Relaxed point defects in Tm4Ir3Pt9 (Pm-3m)

Each is one defect in a periodic cell, named by the atoms that it adds and removes. Nearby atoms may have rearranged, and its site needn't be the most stable one. Unless it was free, the lattice is the bulk crystal's, which may come from another functional.

One interstitial B atom (BIr12Pt36Tm16), relaxed in r2SCAN with the lattice free:
65
Lattice="-8.0987 -8.0987 0 0 8.0987 8.0987 16.1975 16.1975 -16.1975" pbc="T T T"
Pt 6.087 8.103 -12.129
Pt 8.106 10.122 -12.129
Pt 10.127 12.153 -12.147
Pt 12.155 14.181 -12.147
Tm 6.088 10.12 -10.114
Pt 8.106 12.135 -10.116
Tm 10.128 14.179 -10.12
Pt 12.173 16.202 -10.116
Pt 2.026 4.036 -8.097
Pt 4.074 6.085 -8.097
Ir 6.136 8.103 -8.097
Ir 8.106 10.073 -8.097
Pt 6.087 12.135 -8.097
Ir 8.106 14.099 -8.097
B 8.106 16.202 -8.097
Ir 10.208 16.202 -8.097
Pt 12.173 18.221 -8.097
Tm 2.029 6.081 -6.075
Pt 4.074 8.103 -6.079
Tm 6.088 10.12 -6.08
Pt 8.106 12.135 -6.079
Tm 6.083 14.179 -6.075
Tm 10.128 18.225 -6.075
Pt 12.155 20.251 -6.076
Ir 8.106 16.202 -5.995
Pt -2.012 0.004 -4.066
Pt 0.007 2.023 -4.066
Pt 2.028 4.054 -4.048
Pt 4.056 6.082 -4.048
Pt 2.026 8.103 -4.03
Pt 4.056 10.125 -4.048
Pt 6.084 12.153 -4.048
Pt 8.106 14.183 -4.03
Tm -2.016 2.027 -2.021
Pt 0.007 4.072 -2.017
Tm 2.024 6.086 -2.016
Pt 4.038 8.103 -2.017
Tm 2.024 10.12 -2.016
Pt 4.056 12.153 -2.02
Tm 6.088 14.185 -2.016
Ir 8.106 16.202 -1.968
Pt -4.06 -2.014 0.002
Ir -2.096 0.004 0.002
Ir 0.007 2.107 0.002
Pt -2.012 4.072 0.002
Pt 2.026 4.072 0.002
Ir 0.007 6.134 0.002
Ir 1.976 8.103 0.002
Pt 4.038 10.122 0.002
Pt -4.06 0.004 2.02
Tm -2.016 2.027 2.024
Pt 0.007 4.072 2.02
Tm -2.01 6.086 2.019
Tm 2.024 6.086 2.019
Ir 0.007 8.103 1.971
Tm 2.024 10.12 2.019
Pt 4.056 12.153 2.023
Pt 0.007 6.085 4.033
Pt 2.026 8.103 4.033
Pt -4.043 2.026 4.051
Pt -2.015 4.054 4.051
Ir 0.007 8.103 5.998
Tm -6.069 2.027 6.078
Pt -4.043 4.054 6.079
Tm -2.016 6.081 6.078
